Relaxed structures from a DFT study of an O vacancy in a stack of monoclinic ZrO2(010) between TiN(001) electrodes with 5.5 more O per nm²

They can include metastable forms and reference structures, such as a clean host or a free molecule. Learned potentials proposed many of the starting structures, and made any amorphous part.

A periodic cell (N60O123Ti60Zr56), relaxed in HSE06:
299
Lattice="10.6607 0 0 3.6445 10.1684 0 0.5174 -0.2549 30.6042" pbc="T T T"
Ti 4.976 3.65 0.036
Ti 3.361 6.182 0.036
Ti 12.141 8.573 0.018
Ti 8.303 9.243 0.049
N 11.199 2.294 0.148
Ti 9.862 6.654 0.104
Ti 5.819 7.701 0.061
N 6.131 9.861 0.124
N 8.929 0.436 0.216
N 4.839 1.321 0.173
N 7.205 3.055 0.194
N 3.046 3.935 0.225
N 5.396 5.643 0.212
N 11.949 6.418 0.165
N 3.667 8.17 0.217
N 10.221 8.958 0.242
N 9.553 4.708 0.27
N 7.845 7.25 0.256
N 0.359 0.1 2.237
Ti 8.963 0.527 2.225
N 6.873 0.943 2.208
Ti 4.8 1.352 2.2
N 2.728 1.776 2.202
Ti 11.297 2.155 2.158
N 9.246 2.61 2.216
N 5.103 3.491 2.174
N 11.651 4.307 2.169
N 7.485 5.162 2.235
N 3.36 6.056 2.188
N 9.897 6.831 2.224
N 5.752 7.738 2.204
Ti 3.681 8.248 2.24
N 12.276 8.556 2.198
N 8.142 9.399 2.165
Ti 6.064 9.924 2.217
Ti 7.203 3.024 2.253
Ti 3.011 3.808 2.265
Ti 9.581 4.674 2.304
Ti 5.404 5.605 2.304
Ti 11.965 6.437 2.287
Ti 7.844 7.271 2.313
Ti 10.215 9.01 2.3
N 8.939 0.516 4.348
N 4.798 1.357 4.326
Ti 2.733 1.762 4.336
N 11.335 2.198 4.32
N 7.19 3.052 4.329
Ti 5.107 3.475 4.321
N 3.051 3.895 4.333
Ti 11.665 4.28 4.303
Ti 7.488 5.157 4.346
Ti 3.37 6.03 4.299
N 11.958 6.422 4.34
Ti 9.891 6.846 4.346
Ti 5.746 7.733 4.322
N 3.678 8.15 4.347
Ti 8.143 9.412 4.283
N 6.06 9.838 4.331
Ti 0.327 0.109 4.393
Ti 6.89 0.937 4.368
Ti 9.263 2.608 4.363
N 9.578 4.724 4.353
N 5.433 5.608 4.352
N 7.819 7.283 4.371
Ti 12.272 8.574 4.356
N 10.205 8.975 4.358
Ti 8.925 0.564 6.439
Ti 4.786 1.308 6.44
N 2.744 1.771 6.431
Ti 7.217 3.048 6.398
N 5.132 3.486 6.447
Ti 3.029 3.891 6.413
Ti 9.608 4.689 6.397
Ti 5.405 5.652 6.4
Ti 11.999 6.392 6.39
Ti 7.799 7.329 6.419
Ti 3.693 8.108 6.43
Ti 10.148 8.985 6.419
N 0.32 0.101 6.508
N 6.866 0.944 6.5
Ti 11.342 2.23 6.463
N 9.267 2.613 6.514
N 11.66 4.307 6.504
N 7.508 5.164 6.467
N 3.368 6.028 6.484
N 9.894 6.832 6.486
N 5.733 7.737 6.506
N 12.27 8.565 6.503
N 8.122 9.407 6.463
Ti 6.084 9.835 6.466
N 4.832 1.47 8.396
N 11.383 2.177 8.442
N 3.12 3.85 8.417
N 5.447 5.599 8.424
N 11.957 6.463 8.41
N 5.923 9.874 8.43
N 7.198 3.054 8.496
Ti 5.11 3.527 8.534
N 9.571 4.707 8.451
N 7.87 7.282 8.51
N 10.18 8.935 8.456
Ti 0.294 0.197 8.645
N 8.899 0.569 8.601
Ti 6.908 1.047 8.623
Ti 9.947 6.667 8.6
N 3.654 8.114 8.567
Ti 12.254 8.469 8.628
Ti 7.452 5.154 8.687
Ti 5.662 7.755 8.766
Ti 11.762 4.246 8.906
Ti 3.34 5.995 8.895
Ti 2.937 1.56 9.022
Ti 9.313 2.725 8.951
Ti 8.352 9.109 9.029
O 3.771 0.299 10.244
O 2.086 5.109 10.316
O 10.658 3.54 10.44
O 5.083 3.413 10.533
O 7.486 5.073 10.517
O 10.162 6.229 10.522
O 6.047 8.084 10.517
O 11.986 8.597 10.544
O 10.719 0.568 10.591
O 6.773 0.848 10.569
O 4.288 6.096 10.618
O 2.491 2.424 10.69
O 8.979 8.565 10.782
O 8.527 2.537 10.938
Zr 8.766 0.302 11.367
Zr 3.515 4.406 11.527
Zr 9.138 4.634 11.506
Zr 6.404 2.51 11.796
Zr 11.518 2.134 11.875
Zr 10.586 7.591 11.937
Zr 7.884 9.75 11.964
Zr 5.245 7.18 12.115
O 4.865 1.278 12.797
O 10.021 1.07 12.907
O 9.101 6.248 12.859
O 3.662 6.047 12.966
O 12.056 8.834 13.036
O 7.454 1.089 13.122
O 2.26 3.587 13.091
O 10.342 3.611 13.075
O 4.975 3.671 13.143
O 7.645 3.689 13.097
O 2.121 0.974 13.173
O 4.192 8.551 13.163
O 6.769 8.577 13.178
O 9.407 8.788 13.265
O 6.403 6.148 13.428
O 11.637 6.305 13.353
Zr 3.583 2.27 14.111
Zr 8.927 2.288 14.059
Zr 13.322 7.386 14.063
Zr 8.052 7.248 14.225
Zr 11.588 4.62 14.537
Zr 6.207 4.511 14.609
Zr 5.373 9.608 14.559
Zr 10.775 9.721 14.56
O 3.467 0.546 15.295
O 8.754 0.647 15.36
O 2.448 5.744 15.439
O 7.869 5.637 15.527
O 10.147 3.185 15.604
O 7.46 3.105 15.692
O 2.131 3.215 15.693
O 4.777 3.17 15.684
O 9.274 8.216 15.744
O 3.915 8.305 15.682
O 11.947 8.346 15.673
O 6.58 8.275 15.756
O 0.808 0.619 16
O 6.089 0.555 16.027
O 5.193 5.673 16.013
O 10.447 5.665 16.16
Zr 8.887 4.34 16.683
Zr 3.54 4.607 16.744
Zr 8.017 9.633 16.74
Zr 13.41 9.716 16.741
Zr 10.802 7.434 17.095
Zr 6.159 2.241 17.219
Zr 11.561 2.31 17.199
Zr 5.317 7.378 17.203
O 9.835 1.256 17.922
O 4.49 1.153 17.957
O 3.659 6.288 17.982
O 7.645 3.632 18.236
O 12.125 8.784 18.227
O 2.31 3.681 18.258
O 4.985 3.653 18.333
O 10.284 3.724 18.287
O 9.406 8.386 18.347
O 4.114 8.775 18.33
O 6.751 8.798 18.293
O 6.476 6.269 18.533
O 1.811 1.237 18.659
O 7.138 1.166 18.657
O 11.553 6.317 18.657
Zr 3.534 2.3 19.398
Zr 8.862 2.275 19.396
Zr 13.329 7.4 19.396
Zr 7.872 7.5 19.566
Zr 6.256 4.589 19.796
Zr 11.569 4.605 19.822
Zr 5.344 9.715 19.826
Zr 10.708 9.655 19.856
O 8.06 5.66 20.395
O 3.448 0.578 20.544
O 8.765 0.568 20.532
O 2.621 5.673 20.517
O 10.12 3.212 20.836
O 2.137 3.214 20.928
O 4.798 3.219 20.869
O 7.461 3.25 20.938
O 3.926 8.308 20.868
O 6.584 8.291 20.94
O 9.25 8.345 20.92
O 11.917 8.283 20.921
O 5.336 5.694 21.237
O 0.757 0.619 21.255
O 6.141 0.609 21.278
O 10.64 5.663 21.303
Zr 3.584 4.586 21.999
Zr 8.932 4.587 22.02
Zr 13.39 9.688 22.024
Zr 8.057 9.731 22.065
Zr 11.521 2.336 22.448
Zr 6.209 2.343 22.46
Zr 5.327 7.372 22.494
Zr 10.669 7.388 22.454
O 3.627 6.307 23.133
O 8.921 6.331 23.105
O 9.814 1.235 23.179
O 4.513 1.25 23.158
O 2.317 3.717 23.475
O 4.991 3.712 23.548
O 7.665 3.702 23.52
O 10.312 3.723 23.511
O 4.101 8.771 23.528
O 6.776 8.755 23.471
O 9.443 8.78 23.544
O 12.104 8.777 23.456
O 1.836 1.229 23.799
O 7.167 1.26 23.87
O 6.267 6.298 23.931
O 11.623 6.316 23.89
Zr 3.509 2.327 24.62
Zr 7.976 7.362 24.632
Zr 13.305 7.366 24.627
Zr 8.884 2.333 24.667
Zr 10.699 9.716 25
Zr 6.271 4.571 25.141
Zr 11.596 4.638 25.118
Zr 5.327 9.738 25.052
O 3.351 0.614 25.721
O 7.934 5.708 25.814
O 8.665 0.687 25.856
O 2.616 5.689 25.863
O 10.198 3.293 26.046
O 4.818 3.147 26.088
O 2.182 3.185 26.144
O 3.861 8.305 26.053
O 9.235 8.281 26.077
O 11.906 8.383 26.087
O 6.519 8.345 26.194
O 5.907 0.544 26.343
O 11.275 0.679 26.324
O 7.503 3.232 26.301
O 10.58 5.83 26.435
O 5.206 5.611 26.482
Zr 7.956 9.636 27.202
Zr 9.095 4.676 27.322
Zr 13.339 9.672 27.262
Zr 3.623 4.424 27.353
Zr 6.177 2.128 27.596
Zr 5.122 7.334 27.574
Zr 10.61 7.654 27.647
Zr 11.578 2.26 27.681
O 4.435 1.092 28.38
O 4.222 8.95 28.468
O 10.046 3.325 28.591
O 2.068 3.797 28.646
O 12.266 8.419 28.645
O 2.063 0.865 28.726
O 7.407 1.021 28.723
O 10.202 0.98 28.691
O 5.228 3.515 28.711
O 3.901 6.007 28.681
O 9.148 8.766 28.659
O 7.795 4.825 28.802
O 10.162 6.176 28.841
O 6.549 7.588 28.84
Ti 0.706 -0.076 29.967
Ti 3.387 1.179 30.084
Ti 9.8 2.486 30.311
Ti 7.381 0.82 30.511
Ti 12.318 4.04 30.588
Ti 7.939 4.912 30.576

A periodic cell (N60O123Ti60Zr56, net moment 1 μB), relaxed in HSE06:
299
Lattice="10.6607 0 0 3.6445 10.1684 0 0.5174 -0.2549 30.6042" pbc="T T T"
Ti 4.978 3.65 0.018
Ti 3.359 6.179 0.015
Ti 8.303 9.229 0.022
N 11.185 2.301 0.148
Ti 9.865 6.655 0.093
Ti 5.819 7.696 0.055
N 6.142 9.857 0.12
N 8.925 0.426 0.211
N 4.844 1.32 0.173
N 7.203 3.055 0.193
N 3.044 3.928 0.222
N 5.394 5.64 0.211
N 11.951 6.414 0.164
N 3.667 8.159 0.217
N 10.221 8.951 0.242
N 9.55 4.707 0.269
N 7.845 7.248 0.254
N 0.36 0.095 2.238
Ti 8.958 0.52 2.216
N 6.87 0.941 2.207
Ti 4.803 1.354 2.194
N 2.728 1.772 2.208
Ti 11.29 2.158 2.154
N 9.243 2.61 2.215
N 5.103 3.487 2.178
N 11.647 4.307 2.171
N 7.486 5.16 2.238
N 3.357 6.051 2.189
N 9.898 6.829 2.227
N 5.749 7.737 2.204
Ti 3.678 8.243 2.23
N 12.276 8.552 2.201
N 8.139 9.398 2.167
Ti 6.064 9.922 2.205
Ti 7.209 3.026 2.252
Ti 3.003 3.81 2.262
Ti 9.592 4.675 2.301
Ti 5.391 5.601 2.304
Ti 11.971 6.433 2.285
Ti 7.839 7.266 2.314
Ti 10.214 9.002 2.299
N 8.938 0.513 4.345
N 4.795 1.354 4.326
Ti 2.726 1.76 4.34
N 11.334 2.193 4.32
N 7.186 3.051 4.33
Ti 5.1 3.477 4.324
N 3.052 3.89 4.334
Ti 11.669 4.273 4.309
Ti 7.48 5.162 4.346
Ti 3.376 6.026 4.303
N 11.955 6.422 4.34
Ti 9.881 6.848 4.347
Ti 5.755 7.727 4.32
N 3.676 8.148 4.349
Ti 8.149 9.405 4.288
N 6.057 9.835 4.331
Ti 0.32 0.11 4.387
Ti 6.891 0.931 4.363
Ti 9.265 2.599 4.357
N 9.575 4.723 4.353
N 5.433 5.606 4.354
N 7.818 7.282 4.373
Ti 12.26 8.579 4.358
N 10.203 8.974 4.359
Ti 8.916 0.561 6.44
N 2.742 1.768 6.428
Ti 7.226 3.044 6.401
N 5.132 3.485 6.446
Ti 3.022 3.887 6.417
Ti 9.614 4.685 6.401
Ti 5.398 5.649 6.404
Ti 11.999 6.394 6.394
Ti 7.802 7.322 6.425
Ti 3.689 8.111 6.439
Ti 10.149 8.983 6.424
N 0.315 0.099 6.502
N 6.863 0.942 6.501
Ti 4.79 1.309 6.453
Ti 11.325 2.224 6.462
N 9.264 2.613 6.498
N 11.658 4.304 6.502
N 7.51 5.16 6.465
N 3.365 6.026 6.484
N 9.895 6.827 6.487
N 5.73 7.736 6.505
N 12.27 8.562 6.502
N 8.119 9.407 6.462
Ti 6.086 9.832 6.484
N 4.835 1.481 8.398
N 11.368 2.178 8.449
N 3.118 3.848 8.415
N 5.448 5.598 8.425
N 11.959 6.46 8.416
N 5.898 9.881 8.432
N 7.201 3.05 8.5
Ti 5.11 3.523 8.549
N 9.575 4.696 8.454
N 7.873 7.269 8.513
N 10.184 8.925 8.463
N 8.895 0.578 8.588
Ti 9.956 6.656 8.624
N 3.65 8.11 8.564
Ti 0.285 0.205 8.677
Ti 6.907 1.051 8.652
Ti 7.454 5.153 8.7
Ti 12.246 8.474 8.652
Ti 5.653 7.745 8.776
Ti 11.758 4.235 8.924
Ti 3.333 5.989 8.904
Ti 2.929 1.564 9.035
Ti 9.313 2.722 9.004
Ti 8.359 9.088 9.057
O 3.777 0.289 10.233
O 2.094 5.099 10.318
O 5.083 3.42 10.534
O 10.655 3.546 10.455
O 7.495 5.071 10.518
O 10.165 6.233 10.523
O 6.048 8.086 10.505
O 11.993 8.606 10.55
O 10.699 0.569 10.601
O 6.774 0.852 10.579
O 4.283 6.116 10.608
O 2.475 2.408 10.671
O 8.972 8.563 10.784
O 8.528 2.542 10.939
Zr 8.76 0.304 11.431
Zr 9.141 4.641 11.539
Zr 3.532 4.425 11.55
Zr 6.405 2.52 11.831
Zr 11.526 2.145 11.917
Zr 10.596 7.59 11.963
Zr 7.891 9.773 11.976
Zr 5.239 7.203 12.125
O 4.868 1.3 12.795
O 10.022 1.099 12.938
O 9.104 6.269 12.854
O 3.67 6.063 12.956
O 12.054 8.857 13.037
O 7.459 1.111 13.14
O 2.27 3.579 13.068
O 10.345 3.624 13.093
O 4.989 3.688 13.139
O 7.659 3.703 13.103
O 2.127 0.978 13.163
O 4.181 8.565 13.168
O 6.762 8.597 13.16
O 11.647 6.319 13.335
O 9.41 8.807 13.259
O 6.401 6.166 13.415
Zr 3.583 2.288 14.129
Zr 8.925 2.319 14.126
Zr 13.316 7.395 14.08
Zr 8.043 7.281 14.225
Zr 6.219 4.535 14.624
Zr 11.58 4.632 14.566
Zr 5.363 9.622 14.572
Zr 10.767 9.715 14.603
O 3.459 0.563 15.288
O 8.741 0.651 15.382
O 2.496 5.729 15.4
O 7.879 5.671 15.483
O 10.145 3.226 15.641
O 2.135 3.212 15.685
O 4.781 3.189 15.676
O 7.463 3.16 15.72
O 3.906 8.308 15.684
O 6.57 8.292 15.743
O 9.26 8.257 15.737
O 11.921 8.331 15.685
O 0.792 0.625 15.989
O 6.085 0.599 16.014
O 5.216 5.679 16.027
O 10.524 5.68 16.079
Zr 8.906 4.483 16.749
Zr 3.546 4.609 16.747
Zr 8.024 9.662 16.748
Zr 13.395 9.7 16.756
Zr 6.179 2.276 17.224
Zr 11.549 2.31 17.199
Zr 5.323 7.382 17.208
Zr 10.728 7.411 17.157
O 4.49 1.186 17.943
O 9.842 1.241 17.931
O 3.639 6.299 17.958
O 12.127 8.779 18.24
O 2.31 3.683 18.252
O 4.985 3.67 18.332
O 7.652 3.663 18.269
O 10.305 3.706 18.309
O 4.124 8.776 18.331
O 6.778 8.781 18.273
O 9.434 8.583 18.363
O 1.822 1.225 18.65
O 6.399 6.282 18.591
O 7.147 1.191 18.657
O 11.565 6.319 18.673
Zr 3.533 2.302 19.384
Zr 8.868 2.283 19.387
Zr 13.334 7.397 19.388
Zr 7.951 7.45 19.47
Zr 6.257 4.589 19.811
Zr 11.566 4.6 19.823
Zr 5.374 9.695 19.823
Zr 10.716 9.662 19.841
O 3.457 0.578 20.535
O 8.781 0.575 20.532
O 2.626 5.669 20.518
O 8.024 5.658 20.454
O 2.134 3.211 20.927
O 4.798 3.21 20.869
O 10.121 3.208 20.851
O 3.943 8.295 20.868
O 6.613 8.272 20.917
O 9.269 8.308 20.905
O 11.933 8.285 20.925
O 7.462 3.23 20.955
O 0.774 0.603 21.255
O 6.137 0.593 21.275
O 5.321 5.676 21.262
O 10.637 5.657 21.304
Zr 3.584 4.585 21.99
Zr 8.922 4.581 22.012
Zr 8.06 9.697 22.024
Zr 13.397 9.681 22.002
Zr 6.201 2.324 22.448
Zr 11.522 2.328 22.435
Zr 10.675 7.384 22.438
Zr 5.343 7.372 22.464
O 4.507 1.225 23.148
O 3.633 6.3 23.137
O 8.939 6.316 23.124
O 9.819 1.223 23.176
O 2.318 3.708 23.477
O 7.665 3.695 23.533
O 10.318 3.708 23.52
O 6.782 8.745 23.465
O 4.11 8.762 23.523
O 9.45 8.769 23.535
O 12.114 8.771 23.458
O 4.992 3.692 23.552
O 1.836 1.223 23.801
O 7.173 1.25 23.866
O 6.275 6.29 23.924
O 11.633 6.308 23.887
Zr 3.516 2.309 24.596
Zr 8.89 2.321 24.645
Zr 7.983 7.349 24.61
Zr 13.315 7.358 24.602
Zr 5.331 9.726 25.034
Zr 10.705 9.704 24.981
Zr 6.273 4.565 25.123
Zr 11.596 4.625 25.099
O 3.353 0.605 25.72
O 7.928 5.704 25.819
O 8.665 0.682 25.856
O 2.615 5.679 25.866
O 10.197 3.28 26.047
O 3.862 8.295 26.047
O 4.813 3.141 26.088
O 2.179 3.177 26.141
O 9.236 8.271 26.072
O 11.908 8.377 26.088
O 6.517 8.341 26.197
O 5.91 0.535 26.336
O 11.276 0.665 26.319
O 7.504 3.233 26.31
O 10.574 5.817 26.432
O 5.203 5.603 26.478
Zr 7.959 9.628 27.178
Zr 13.34 9.662 27.239
Zr 3.609 4.428 27.318
Zr 9.081 4.663 27.297
Zr 6.177 2.123 27.576
Zr 5.125 7.329 27.557
Zr 10.61 7.641 27.627
Zr 11.568 2.256 27.659
O 4.432 1.076 28.378
O 4.22 8.942 28.467
O 10.045 3.323 28.589
O 2.064 3.795 28.643
O 12.263 8.412 28.646
O 2.054 0.872 28.728
O 7.4 1.022 28.725
O 10.197 0.973 28.68
O 5.24 3.498 28.72
O 3.9 6 28.677
O 9.148 8.757 28.659
O 7.803 4.829 28.803
O 10.174 6.177 28.845
O 6.543 7.577 28.841
Ti 0.699 -0.068 29.94
Ti 3.402 1.172 30.065
Ti 9.796 2.501 30.303
Ti 7.378 0.821 30.507
Ti 12.321 4.031 30.558
Ti 7.94 4.915 30.57
Ti 12.652 8.317 30.596
